Relaxed structures: I4/mcm Zr2Ni(211) on P213 PtAl(110)

3 cells of Zr2Ni(211) on 4 of PtAl(110), with [01-1] along [1-11]; the film is strained by +2.6% and +1.1% in the plane and −2.4% along its normal. The learned potential PET-MAD placed the film on the substrate, for up to three pairs of terminations. DFT then relaxed up to 6 Å on each side of the interface, with the rest of the substrate held and the rest of the film rigid, and the same atoms of each slab alone.

The interface (64 Al, 30 Ni, 64 Pt and 60 Zr atoms), relaxed in r2SCAN+rVV10:
218
Lattice="4.8691 6.886 0 -14.6074 6.886 0 0 0 40.32" pbc="T T F"
Al 0.176 1.624 7.17
Al -9.562 8.51 7.17
Al -4.693 8.51 7.17
Al 0.177 8.51 7.17
Al -11.74 6.818 7.49
Al -6.871 6.818 7.49
Al -2.002 6.818 7.49
Al 2.868 6.818 7.49
Pt -9.288 6.193 7.96
Pt -4.418 6.193 7.96
Pt 0.451 6.193 7.96
Pt -9.288 13.079 7.96
Al -7.839 4.099 8.091
Al -2.97 4.099 8.091
Al 1.899 4.099 8.091
Al -7.839 10.985 8.091
Pt -5.439 3.482 8.529
Pt -0.57 3.482 8.529
Pt -10.308 10.368 8.529
Pt -5.439 10.368 8.529
Pt -2.912 1.753 9.05
Pt -12.65 8.639 9.05
Pt -7.781 8.639 9.05
Pt -2.912 8.639 9.05
Al -0.487 1.108 9.795
Pt -11.705 5.826 9.802
Pt -6.836 5.826 9.802
Pt -1.967 5.826 9.802
Pt 2.902 5.826 9.802
Al -10.226 7.994 9.795
Al -5.356 7.994 9.795
Al -0.487 7.994 9.795
Al -9.301 5.159 10.404
Al -4.431 5.159 10.404
Al 0.438 5.159 10.404
Al -9.301 12.045 10.404
Al -6.818 3.44 10.799
Al -1.949 3.44 10.799
Al -11.688 10.326 10.799
Al -6.818 10.326 10.799
Pt -4.398 2.801 11.464
Pt 0.471 2.801 11.464
Al -12.652 7.542 11.48
Al -7.783 7.542 11.48
Al -2.914 7.542 11.48
Al 1.956 7.542 11.48
Pt -9.267 9.687 11.464
Pt -4.398 9.687 11.464
Pt -10.204 6.896 12.135
Pt -5.335 6.896 12.135
Pt -0.466 6.896 12.135
Pt 4.403 6.896 12.135
Pt -7.766 5.165 12.53
Pt -2.897 5.165 12.53
Pt 1.972 5.165 12.53
Pt -7.766 12.05 12.53
Pt -1.972 2.376 13.184
Al -5.327 4.516 13.184
Al -0.458 4.516 13.184
Pt -11.71 9.262 13.184
Pt -6.841 9.262 13.184
Pt -1.972 9.262 13.184
Al -10.197 11.402 13.184
Al -5.327 11.402 13.184
Al 0.458 1.722 13.832
Al -9.28 8.607 13.832
Al -4.411 8.607 13.832
Al 0.458 8.607 13.832
Al -11.715 6.886 14.258
Al -6.846 6.886 14.258
Al -1.976 6.886 14.258
Al 2.893 6.886 14.258
Al -7.757 4.109 14.915
Al -2.891 4.094 14.891
Al 1.978 4.077 14.893
Pt -9.278 6.239 14.919
Pt -4.412 6.238 14.895
Pt 0.471 6.237 14.869
Al -7.768 10.951 14.909
Pt -9.274 13.113 14.88
Pt -5.328 3.449 15.527
Pt -0.453 3.424 15.528
Pt -10.191 10.288 15.539
Pt -5.326 10.325 15.536
Pt -2.879 1.74 15.963
Pt -12.661 8.593 15.996
Pt -7.785 8.572 16.029
Pt -2.924 8.594 15.97
Pt -11.756 5.833 16.593
Pt -1.963 5.818 16.586
Pt 2.935 5.822 16.58
Al -5.34 7.963 16.645
Al -0.444 7.978 16.591
Al -0.467 1.053 16.664
Pt -6.827 5.82 16.703
Al -10.213 7.969 16.681
Al 0.512 5.121 17.196
Al -4.338 5.201 17.244
Al -9.349 5.19 17.264
Al -9.347 12.019 17.252
Al -6.907 3.378 17.636
Al -11.687 10.346 17.642
Al -1.954 3.457 17.701
Al -6.833 10.26 17.68
Pt -4.366 2.837 18.252
Pt 0.465 2.756 18.301
Al 2.032 7.563 18.312
Al -12.741 7.495 18.444
Al -2.832 7.52 18.374
Pt -4.401 9.665 18.372
Pt -9.218 9.575 18.5
Al -7.716 7.593 18.558
Pt -0.413 6.781 18.851
Pt -10.393 6.898 19.058
Pt -5.244 6.996 19.06
Pt 4.396 6.911 19.235
Pt -7.868 11.926 19.229
Pt 2.039 5.247 19.315
Pt -7.996 5.28 19.389
Pt -2.89 5.161 19.538
Al -5.649 4.649 19.551
Al -0.371 4.535 19.872
Al -5.54 11.312 19.925
Pt -1.536 9.053 20.013
Pt -11.682 9.33 19.957
Pt -2.082 2.405 20.137
Al -10.187 11.427 20.321
Pt -5.282 8.947 20.968
Zr 0.93 7.562 21.102
Zr 0.42 1.912 21.169
Zr -7.834 9.725 21.373
Zr -9.277 6.637 21.519
Zr -2.885 7.125 21.49
Zr -4.223 3.745 21.587
Zr -12.686 5.99 21.705
Zr -3.024 10.457 21.665
Zr 1.811 4.713 21.918
Zr -6.235 6.436 21.907
Ni 3.987 6.541 22.085
Zr -1.417 4.252 22.406
Ni -5.623 11.272 22.359
Zr -11.252 8.839 22.475
Ni -0.903 8.797 22.509
Ni -1.272 1.838 23.384
Ni -6.006 4.273 23.557
Ni -10.832 6.548 23.63
Zr -5.195 8.846 23.723
Zr -9.999 11.21 23.66
Zr -0.384 6.502 23.883
Zr -3.752 5.742 24.128
Zr -8.428 8.187 24.109
Zr -8.559 5.035 24.232
Zr -13.638 7.273 24.174
Zr -3.736 2.554 24.275
Zr 1.086 3.379 24.291
Zr -7.175 11.137 24.514
Zr 2.598 6.421 24.566
Ni -6.334 6.57 24.706
Zr -2.302 8.816 24.653
Ni -1.548 4.177 24.922
Ni -11.18 8.783 24.934
Ni -6.745 8.82 26.027
Ni -1.923 6.488 26.07
Ni -11.6 11.091 26.058
Zr -1.123 1.872 26.228
Zr -5.963 4.252 26.239
Zr -10.849 6.503 26.267
Zr 0.359 8.024 26.64
Zr -4.51 10.319 26.64
Zr -9.38 12.615 26.64
Zr 0.345 4.967 26.663
Zr -4.524 7.262 26.663
Zr -9.393 9.558 26.663
Zr -3.054 4.193 27.06
Zr -7.923 6.488 27.06
Zr -12.792 8.783 27.06
Ni 2.601 6.496 27.27
Ni -2.268 8.791 27.27
Ni -7.137 11.087 27.27
Ni -2.642 1.895 28.474
Ni -7.511 4.191 28.474
Ni -12.38 6.486 28.474
Zr -1.866 6.475 28.758
Zr -6.735 8.77 28.758
Zr -11.604 11.065 28.758
Zr -0.423 0.343 29.14
Zr -5.292 2.639 29.14
Zr -0.355 3.409 29.138
Zr -10.161 4.934 29.14
Zr -5.224 5.705 29.138
Zr -10.093 8 29.138
Zr 1.039 6.432 29.545
Zr -3.83 8.727 29.545
Zr -8.699 11.022 29.545
Ni -2.981 4.171 29.832
Ni -7.85 6.466 29.832
Ni -12.719 8.762 29.832
Zr -2.602 1.843 31.098
Zr -7.472 4.138 31.098
Ni 1.531 4.132 31.119
Zr -12.341 6.434 31.098
Ni -3.338 6.428 31.119
Ni -8.207 8.723 31.119
Zr -1.12 4.937 31.568
Zr 3.778 5.787 31.612
Zr -5.989 7.233 31.568
Zr -1.091 8.082 31.612
Zr -10.858 9.528 31.568
Zr -5.96 10.378 31.612
Zr 0.38 1.833 31.902
Zr -4.489 4.128 31.902
Zr -9.359 6.423 31.902
Ni 1.09 6.406 32.119
Ni -3.779 8.701 32.119
Ni -8.649 10.996 32.119
Ni 0.876 8.633 33.134
Ni -3.993 10.928 33.134
Ni -8.862 13.223 33.134

The strained slab of I4/mcm Zr2Ni(211) alone (30 Ni and 60 Zr atoms), relaxed in r2SCAN+rVV10:
90
Lattice="4.8691 6.886 0 -14.6074 6.886 0 0 0 25.6" pbc="T T F"
Zr 0.384 1.756 7.015
Zr -4.486 4.051 7.015
Zr -9.355 6.347 7.015
Zr 1.81 8.026 7.337
Zr -3.06 10.321 7.336
Zr -7.928 12.617 7.335
Zr 2.095 4.945 7.361
Zr -2.773 7.24 7.361
Zr -7.643 9.537 7.361
Zr -1.617 4.112 7.793
Zr -6.486 6.407 7.793
Ni 4.043 6.612 7.786
Zr -11.355 8.703 7.793
Ni -0.826 8.907 7.787
Ni -5.695 11.203 7.786
Ni -1.196 1.904 9.038
Ni -6.065 4.199 9.039
Ni -10.934 6.495 9.039
Zr -0.323 6.459 9.261
Zr -5.192 8.755 9.261
Zr -10.061 11.05 9.261
Zr 1.174 3.423 9.626
Zr -3.695 5.718 9.626
Zr -8.564 8.014 9.626
Zr -3.83 2.648 9.741
Zr -8.699 4.943 9.741
Zr -13.568 7.238 9.74
Zr 2.57 6.443 10.085
Zr -2.3 8.739 10.085
Zr -7.168 11.034 10.085
Ni -1.473 4.15 10.342
Ni -6.343 6.446 10.342
Ni -11.212 8.741 10.342
Ni -1.859 6.448 11.574
Ni -6.729 8.743 11.574
Ni -11.598 11.038 11.574
Zr -1.075 1.879 11.746
Zr -5.944 4.175 11.746
Zr -10.813 6.47 11.746
Zr 0.393 7.973 12.134
Zr -4.476 10.268 12.134
Zr -9.345 12.564 12.134
Zr 0.379 4.916 12.157
Zr -4.49 7.211 12.157
Zr -9.359 9.507 12.157
Zr -3.019 4.141 12.553
Zr -7.889 6.437 12.553
Zr -12.758 8.732 12.553
Ni 2.635 6.445 12.763
Ni -2.234 8.74 12.763
Ni -7.103 11.036 12.763
Ni -2.608 1.844 13.967
Ni -7.477 4.14 13.967
Ni -12.347 6.435 13.967
Zr -1.832 6.424 14.252
Zr -6.701 8.719 14.252
Zr -11.57 11.014 14.252
Zr -0.389 0.292 14.634
Zr -5.258 2.587 14.634
Zr -0.321 3.358 14.631
Zr -10.127 4.883 14.634
Zr -5.19 5.654 14.631
Zr -10.059 7.949 14.631
Zr 1.073 6.38 15.038
Zr -3.796 8.676 15.038
Zr -8.665 10.971 15.038
Ni -2.947 4.12 15.326
Ni -7.816 6.415 15.326
Ni -12.685 8.711 15.326
Zr -2.568 1.792 16.591
Zr -7.438 4.087 16.591
Ni 1.565 4.081 16.612
Zr -12.307 6.382 16.591
Ni -3.304 6.376 16.612
Ni -8.173 8.672 16.612
Zr -1.086 4.886 17.062
Zr 3.812 5.736 17.106
Zr -5.955 7.182 17.062
Zr -1.057 8.031 17.106
Zr -10.824 9.477 17.062
Zr -5.926 10.327 17.106
Zr 0.414 1.782 17.395
Zr -4.455 4.077 17.395
Zr -9.325 6.372 17.395
Ni 1.124 6.355 17.612
Ni -3.745 8.65 17.612
Ni -8.615 10.945 17.612
Ni 0.91 8.581 18.628
Ni -3.959 10.877 18.628
Ni -8.828 13.172 18.628

The interface (64 Al, 30 Ni, 64 Pt and 60 Zr atoms), relaxed in r2SCAN+rVV10:
218
Lattice="4.8691 6.886 0 -14.6074 6.886 0 0 0 38.4" pbc="T T F"
Al 0.176 1.624 6.64
Al -9.562 8.51 6.64
Al -4.693 8.51 6.64
Al 0.177 8.51 6.64
Al -11.74 6.818 6.96
Al -6.871 6.818 6.96
Al -2.002 6.818 6.96
Al 2.868 6.818 6.96
Pt -9.288 6.193 7.429
Pt -4.418 6.193 7.429
Pt 0.451 6.193 7.429
Pt -9.288 13.079 7.429
Al -7.839 4.099 7.561
Al -2.97 4.099 7.561
Al 1.899 4.099 7.561
Al -7.839 10.985 7.561
Pt -5.439 3.482 7.999
Pt -0.57 3.482 7.999
Pt -10.308 10.368 7.999
Pt -5.439 10.368 7.999
Pt -2.912 1.753 8.52
Pt -12.65 8.639 8.52
Pt -7.781 8.639 8.52
Pt -2.912 8.639 8.52
Al -0.487 1.108 9.265
Pt -11.705 5.826 9.272
Pt -6.836 5.826 9.272
Pt -1.967 5.826 9.272
Pt 2.902 5.826 9.272
Al -10.226 7.994 9.265
Al -5.356 7.994 9.265
Al -0.487 7.994 9.265
Al -9.301 5.159 9.874
Al -4.431 5.159 9.874
Al 0.438 5.159 9.874
Al -9.301 12.045 9.874
Al -6.818 3.44 10.269
Al -1.949 3.44 10.269
Al -11.688 10.326 10.269
Al -6.818 10.326 10.269
Pt -4.398 2.801 10.934
Pt 0.471 2.801 10.934
Al -12.652 7.542 10.95
Al -7.783 7.542 10.95
Al -2.914 7.542 10.95
Al 1.956 7.542 10.95
Pt -9.267 9.687 10.934
Pt -4.398 9.687 10.934
Pt -10.204 6.896 11.605
Pt -5.335 6.896 11.605
Pt -0.466 6.896 11.605
Pt 4.403 6.896 11.605
Pt -7.766 5.165 12
Pt -2.897 5.165 12
Pt 1.972 5.165 12
Pt -7.766 12.05 12
Pt -1.972 2.376 12.654
Al -5.327 4.516 12.654
Al -0.458 4.516 12.654
Pt -11.71 9.262 12.654
Pt -6.841 9.262 12.654
Pt -1.972 9.262 12.654
Al -10.197 11.402 12.654
Al -5.327 11.402 12.654
Al 0.458 1.722 13.302
Al -9.28 8.607 13.302
Al -4.411 8.607 13.302
Al 0.458 8.607 13.302
Al -11.715 6.886 13.727
Al -6.846 6.886 13.727
Al -1.976 6.886 13.727
Al 2.893 6.886 13.727
Pt 0.47 6.244 14.337
Al -7.763 4.089 14.371
Al -2.884 4.097 14.369
Al 1.973 4.082 14.373
Pt -9.277 6.228 14.368
Pt -4.41 6.241 14.371
Al -7.781 10.966 14.372
Pt -9.279 13.115 14.363
Pt -5.315 3.446 15.008
Pt -0.451 3.429 15.015
Pt -10.206 10.299 15.004
Pt -5.338 10.319 15.028
Pt -2.862 1.743 15.443
Pt -7.773 8.6 15.435
Pt -2.923 8.597 15.447
Pt -12.678 8.591 15.461
Pt -11.798 5.802 16.071
Pt -6.807 5.798 16.105
Pt -1.949 5.83 16.071
Pt 2.941 5.816 16.052
Al -10.244 7.951 16.063
Al -0.428 7.987 16.06
Al -0.464 1.069 16.166
Al -5.319 7.987 16.157
Al -9.333 5.108 16.723
Al -4.309 5.204 16.727
Al 0.495 5.156 16.674
Al -9.339 12.02 16.773
Al -6.912 3.39 17.114
Al -1.946 3.506 17.189
Al -11.7 10.298 17.155
Al -6.842 10.291 17.184
Pt -4.337 2.83 17.746
Al -7.847 7.481 17.713
Al -2.824 7.534 17.816
Al 2.05 7.579 17.807
Pt -9.309 9.601 17.826
Pt 0.505 2.776 17.857
Al -12.758 7.467 17.893
Pt -4.379 9.675 18.035
Pt -10.37 6.797 18.361
Pt -0.405 6.885 18.354
Pt -5.216 6.955 18.511
Pt 2.017 5.214 18.745
Pt 4.356 6.941 18.714
Pt -7.934 5.296 18.852
Pt -7.877 11.93 18.871
Al -5.591 4.646 19.032
Pt -2.94 5.229 19.123
Al -0.36 4.633 19.398
Pt -6.928 8.987 19.446
Pt -1.638 9.222 19.517
Pt -1.927 2.547 19.593
Pt -11.585 9.121 19.552
Al -10.251 11.336 19.588
Al -5.436 11.432 19.556
Zr 0.796 8.162 20.503
Zr -9.05 7.546 20.601
Zr 0.484 1.93 20.745
Zr -3.457 7.625 20.758
Ni -1.161 6.52 20.916
Zr -11.971 6.636 20.984
Ni -5.147 9.509 21.057
Zr -7.82 3.998 21.267
Ni -9.658 12.959 21.342
Zr -4.392 4.273 21.363
Zr 2.001 5.297 21.415
Zr -7.801 10.524 21.428
Zr -6.295 6.917 21.529
Ni 3.012 7.681 21.805
Zr -1.434 4.241 21.957
Ni -10.299 4.934 22.029
Ni -1.12 8.947 22.047
Zr -11.072 9.441 22.116
Ni -10.612 7.096 23.208
Ni -6.041 4.601 23.252
Ni -0.845 2.311 23.378
Zr -0.194 6.782 23.439
Zr -5.11 9.244 23.498
Zr -9.919 11.658 23.557
Zr -3.609 6.154 23.729
Zr -13.314 7.613 23.736
Zr -3.599 2.836 23.81
Zr -8.487 5.55 23.846
Zr -8.354 8.627 23.753
Zr 1.261 3.857 23.916
Zr 2.746 6.885 24.3
Zr -6.949 11.6 24.304
Ni -6.201 6.955 24.37
Zr -2.058 9.187 24.362
Ni -1.4 4.621 24.52
Ni -11.056 9.233 24.604
Ni -1.73 6.903 25.672
Ni -6.573 9.234 25.722
Ni 3.157 4.629 25.78
Zr -0.905 2.354 25.926
Zr -5.774 4.649 25.926
Zr -10.643 6.944 25.926
Zr 0.551 5.406 26.345
Zr -4.318 7.701 26.345
Zr 0.565 8.463 26.322
Zr -9.187 9.997 26.345
Zr -4.304 10.758 26.322
Zr -9.174 13.054 26.322
Zr -2.848 4.632 26.741
Zr -7.717 6.927 26.741
Zr -12.586 9.222 26.741
Ni 2.807 6.935 26.951
Ni -2.062 9.231 26.951
Ni -6.931 11.526 26.951
Ni -2.447 2.329 28.185
Ni -7.316 4.625 28.185
Ni -12.186 6.92 28.185
Zr 3.217 4.63 28.42
Zr -1.652 6.925 28.42
Zr -6.521 9.221 28.42
Zr -0.164 3.84 28.792
Zr -5.033 6.135 28.792
Zr -9.902 8.43 28.792
Zr -0.224 0.777 28.867
Zr -5.094 3.072 28.867
Zr -9.963 5.367 28.867
Zr 1.274 6.9 29.255
Zr -3.596 9.195 29.255
Zr -8.465 11.491 29.255
Ni -2.785 4.601 29.482
Ni -7.654 6.896 29.482
Ni -12.524 9.191 29.482
Zr -2.358 2.291 30.808
Ni 1.776 4.527 30.77
Zr -7.228 4.586 30.808
Ni -3.093 6.823 30.77
Zr -12.097 6.881 30.808
Ni -7.962 9.118 30.77
Zr -0.891 5.334 31.225
Zr -5.761 7.63 31.225
Zr -10.63 9.925 31.225
Zr 3.943 6.14 31.251
Zr -0.926 8.435 31.251
Zr -5.795 10.73 31.251
Zr 0.563 2.396 31.532
Zr -4.306 4.691 31.532
Zr -9.175 6.986 31.532
Ni 1.298 6.836 31.761
Ni -3.571 9.132 31.761
Ni -8.441 11.427 31.761

The strained slab of I4/mcm Zr2Ni(211) alone (30 Ni and 60 Zr atoms), relaxed in r2SCAN+rVV10:
90
Lattice="4.8691 6.886 0 -14.6074 6.886 0 0 0 24" pbc="T T F"
Ni -0.18 7.013 6.62
Ni -5.049 9.307 6.621
Ni -9.918 11.603 6.621
Zr 0.589 2.213 6.873
Zr -4.279 4.51 6.872
Zr -9.149 6.804 6.873
Zr -2.831 1.577 7.135
Zr -7.699 3.872 7.135
Zr 2.047 5.373 7.13
Zr -12.569 6.167 7.135
Zr -2.822 7.668 7.13
Zr -7.691 9.964 7.131
Zr -1.383 4.601 7.608
Zr -6.252 6.896 7.609
Ni 4.208 7.004 7.58
Zr -11.122 9.191 7.609
Ni -0.661 9.3 7.58
Ni -5.53 11.595 7.58
Ni -0.987 2.325 8.876
Ni -5.856 4.62 8.876
Ni -10.725 6.915 8.876
Zr -0.175 6.94 9.096
Zr -5.044 9.236 9.097
Zr -9.914 11.531 9.097
Zr 1.333 3.857 9.493
Zr -3.536 6.152 9.493
Zr -8.405 8.447 9.493
Zr -3.62 3.072 9.573
Zr -8.489 5.367 9.573
Zr -13.358 7.662 9.573
Zr 2.74 6.901 9.926
Zr -2.129 9.196 9.926
Zr -6.998 11.491 9.926
Ni -1.299 4.605 10.183
Ni -6.168 6.9 10.183
Ni -11.037 9.195 10.183
Ni 3.17 4.613 11.405
Ni -1.699 6.908 11.405
Ni -6.568 9.203 11.405
Zr -0.906 2.319 11.588
Zr -5.775 4.615 11.588
Zr -10.644 6.91 11.588
Zr 0.55 5.372 12.007
Zr -4.319 7.667 12.007
Zr 0.564 8.429 11.984
Zr -9.188 9.962 12.007
Zr -4.305 10.724 11.984
Zr -9.174 13.02 11.984
Zr -2.848 4.597 12.404
Zr -7.717 6.893 12.404
Zr -12.586 9.188 12.404
Ni 2.807 6.901 12.614
Ni -2.062 9.196 12.614
Ni -6.932 11.492 12.614
Ni -2.448 2.295 13.847
Ni -7.317 4.59 13.847
Ni -12.186 6.886 13.847
Zr 3.216 4.596 14.082
Zr -1.653 6.891 14.082
Zr -6.522 9.186 14.082
Zr -0.225 0.742 14.53
Zr -5.094 3.038 14.53
Zr -0.165 3.805 14.454
Zr -9.963 5.333 14.53
Zr -5.034 6.101 14.454
Zr -9.903 8.396 14.454
Zr 1.273 6.866 14.917
Zr -3.596 9.161 14.917
Zr -8.465 11.456 14.917
Ni -2.786 4.566 15.144
Ni -7.655 6.862 15.144
Ni -12.524 9.157 15.144
Ni 1.775 4.493 16.432
Ni -3.094 6.788 16.432
Ni -7.963 9.084 16.432
Zr -2.359 2.256 16.47
Zr -7.228 4.552 16.47
Zr -12.097 6.847 16.47
Zr -0.892 5.3 16.887
Zr 3.942 6.105 16.914
Zr -5.761 7.595 16.887
Zr -0.927 8.401 16.914
Zr -10.63 9.891 16.887
Zr -5.796 10.696 16.914
Zr 0.563 2.361 17.194
Zr -4.306 4.657 17.194
Zr -9.175 6.952 17.194
Ni 1.297 6.802 17.424
Ni -3.572 9.097 17.424
Ni -8.441 11.393 17.424

The interface (64 Al, 30 Ni, 64 Pt and 60 Zr atoms), relaxed in r2SCAN+rVV10:
218
Lattice="4.8691 6.886 0 -14.6074 6.886 0 0 0 40.32" pbc="T T F"
Pt -7.709 5.032 7.139
Pt -2.84 5.032 7.139
Pt 2.029 5.032 7.139
Pt -7.709 11.918 7.139
Al -5.292 4.476 7.57
Al -0.423 4.476 7.57
Al -10.161 11.361 7.57
Al -5.292 11.361 7.57
Pt -1.963 2.414 7.688
Pt -11.701 9.3 7.688
Pt -6.832 9.3 7.688
Pt -1.963 9.3 7.688
Al 0.444 1.681 8.137
Al -9.294 8.567 8.137
Al -4.425 8.567 8.137
Al 0.444 8.567 8.137
Al -11.689 6.926 8.479
Al -6.82 6.926 8.479
Al -1.951 6.926 8.479
Al 2.919 6.926 8.479
Pt -9.312 6.256 9.209
Pt -4.443 6.256 9.209
Pt 0.426 6.256 9.209
Pt -9.312 13.142 9.209
Al -7.762 4.077 9.367
Al -2.893 4.077 9.367
Al 1.976 4.077 9.367
Al -7.762 10.963 9.367
Pt -5.297 3.443 10.002
Pt -0.428 3.443 10.002
Pt -10.166 10.329 10.002
Pt -5.297 10.329 10.002
Pt -2.918 1.698 10.365
Pt -12.657 8.584 10.365
Pt -7.788 8.584 10.365
Pt -2.918 8.584 10.365
Al -0.478 1.06 10.981
Pt -11.712 5.829 10.968
Pt -6.843 5.829 10.968
Pt -1.973 5.829 10.968
Pt 2.896 5.829 10.968
Al -10.216 7.946 10.981
Al -5.347 7.946 10.981
Al -0.478 7.946 10.981
Al -9.266 5.186 11.652
Al -4.397 5.186 11.652
Al 0.472 5.186 11.652
Al -9.266 12.072 11.652
Al -6.843 3.44 12.074
Al -1.974 3.44 12.074
Al -11.712 10.326 12.074
Al -6.843 10.326 12.074
Pt -4.407 2.789 12.719
Pt 0.463 2.789 12.719
Al -12.631 7.534 12.719
Al -7.762 7.534 12.719
Al -2.893 7.534 12.719
Al 1.976 7.534 12.719
Pt -9.276 9.675 12.719
Pt -4.407 9.675 12.719
Pt -10.201 6.886 13.373
Pt -5.332 6.886 13.373
Pt -0.462 6.886 13.373
Pt 4.407 6.886 13.373
Pt -7.766 5.165 13.786
Pt -2.897 5.165 13.786
Pt 1.972 5.165 13.786
Pt -7.766 12.05 13.786
Pt -1.972 2.376 14.44
Al -5.327 4.516 14.44
Al -0.458 4.516 14.44
Pt -11.71 9.262 14.44
Pt -6.841 9.262 14.44
Pt -1.972 9.262 14.44
Al -10.197 11.402 14.44
Al -5.327 11.402 14.44
Al 0.463 1.72 15.089
Al -9.288 8.599 15.087
Al -4.434 8.611 15.053
Al 0.445 8.584 15.064
Al -11.699 6.878 15.539
Al -6.842 6.87 15.507
Al -1.95 6.853 15.495
Al 2.892 6.875 15.51
Al -7.761 4.107 16.144
Pt -4.397 6.229 16.146
Al -2.881 4.1 16.153
Al 1.982 4.102 16.197
Pt -9.273 6.226 16.195
Pt 0.455 6.212 16.202
Al -7.739 10.984 16.181
Pt -9.271 13.118 16.162
Pt -5.293 3.432 16.762
Pt -0.439 3.436 16.798
Pt -10.183 10.329 16.829
Pt -5.298 10.353 16.832
Pt -2.908 8.592 17.095
Pt -2.939 1.732 17.167
Pt -12.629 8.634 17.221
Pt -7.77 8.588 17.186
Al -0.485 1.107 17.843
Al -5.328 7.982 17.826
Pt -6.809 5.741 17.895
Pt -1.924 5.75 17.917
Pt 2.821 5.85 17.921
Al -10.213 7.953 17.896
Al -0.489 7.962 17.906
Pt -11.631 5.834 17.985
Al -9.215 12.039 18.49
Al -4.391 5.189 18.564
Al -9.241 5.152 18.739
Al -6.89 3.333 18.8
Al 0.442 5.21 18.751
Al -2.007 3.448 18.901
Al -6.763 10.205 18.919
Al -11.629 10.441 19.011
Al -2.902 7.489 19.327
Al -12.776 7.475 19.541
Al 1.768 7.639 19.485
Pt -4.481 2.912 19.636
Pt 0.511 2.859 19.611
Al -7.722 7.298 19.557
Pt -9.137 9.428 19.646
Pt -4.274 9.734 19.761
Pt 4.232 6.867 20.167
Pt -5.241 7.057 20.181
Pt -0.619 6.906 20.533
Pt -6.896 11.834 20.777
Zr -10.316 7.226 21.14
Zr -6.264 4.773 21.153
Zr -2.852 5.216 21.273
Zr -9.548 11.377 21.326
Zr -1.332 2.247 21.533
Zr 2.004 5.779 21.551
Zr -6.882 8.989 21.78
Zr -12.307 9.709 21.753
Zr -3.09 8.387 21.918
Ni -0.147 4.445 22.022
Zr -4.427 11.257 22.072
Zr -4.367 2.154 22.186
Zr -13.477 7.093 22.338
Ni -9.514 9.171 22.548
Ni -4.947 6.702 22.629
Ni -4.673 4.436 23.483
Ni -9.374 6.714 23.494
Ni 0.286 2.227 23.587
Zr -0.642 6.655 23.614
Zr -6.928 11.848 23.845
Zr -2.074 3.767 24.148
Zr -6.911 6.174 24.067
Zr -5.227 9.066 24.132
Zr -10.322 11.397 24.058
Zr 2.821 7.499 24.189
Zr -1.969 9.92 24.185
Zr -11.463 8.223 24.3
Zr 1.339 4.523 24.558
Zr -3.34 6.715 24.681
Zr -8.242 9.067 24.73
Ni -4.265 2.149 24.801
Ni -9.095 4.552 24.807
Ni -13.922 6.767 24.836
Ni 0.988 6.787 26.033
Ni -8.643 11.393 26.07
Zr -4.618 4.447 26.237
Ni -3.752 9.103 26.174
Zr 0.242 2.158 26.251
Zr -9.478 6.721 26.304
Zr -1.224 5.249 26.675
Zr 3.659 6.011 26.698
Zr -6.093 7.544 26.675
Zr -1.21 8.306 26.698
Zr -10.962 9.839 26.675
Zr -6.079 10.601 26.698
Zr -2.681 2.194 27.094
Zr -7.55 4.489 27.094
Zr -12.419 6.785 27.094
Ni 1.403 4.481 27.304
Ni -3.466 6.777 27.304
Ni -8.335 9.072 27.304
Ni -3.092 4.491 28.508
Ni -7.961 6.787 28.508
Ni -12.83 9.082 28.508
Zr 1.001 6.798 28.793
Zr -3.868 9.093 28.793
Zr -8.738 11.389 28.793
Zr -0.51 0.682 29.172
Zr -5.38 2.977 29.172
Zr -0.442 3.748 29.175
Zr -10.249 5.273 29.172
Zr -5.312 6.043 29.175
Zr -10.181 8.339 29.175
Zr 2.965 4.546 29.579
Zr -1.904 6.841 29.579
Zr -6.773 9.136 29.579
Ni -2.754 2.216 29.867
Ni -7.623 4.511 29.867
Ni -12.492 6.806 29.867
Zr -3.132 4.544 31.132
Zr -8.001 6.839 31.132
Zr -12.87 9.134 31.132
Ni 2.473 6.845 31.153
Ni -2.397 9.14 31.153
Ni -7.266 11.436 31.153
Zr 0.226 5.19 31.647
Zr -4.643 7.486 31.647
Zr 0.255 8.335 31.603
Zr -9.512 9.781 31.647
Zr -4.615 10.631 31.603
Zr -9.484 12.926 31.603
Zr -1.245 2.259 31.936
Zr -6.114 4.554 31.936
Zr -10.983 6.85 31.936
Ni 2.914 4.572 32.153
Ni -1.955 6.867 32.153
Ni -6.824 9.162 32.153
Ni -1.742 4.64 33.169
Ni -6.611 6.936 33.169
Ni -11.48 9.231 33.169
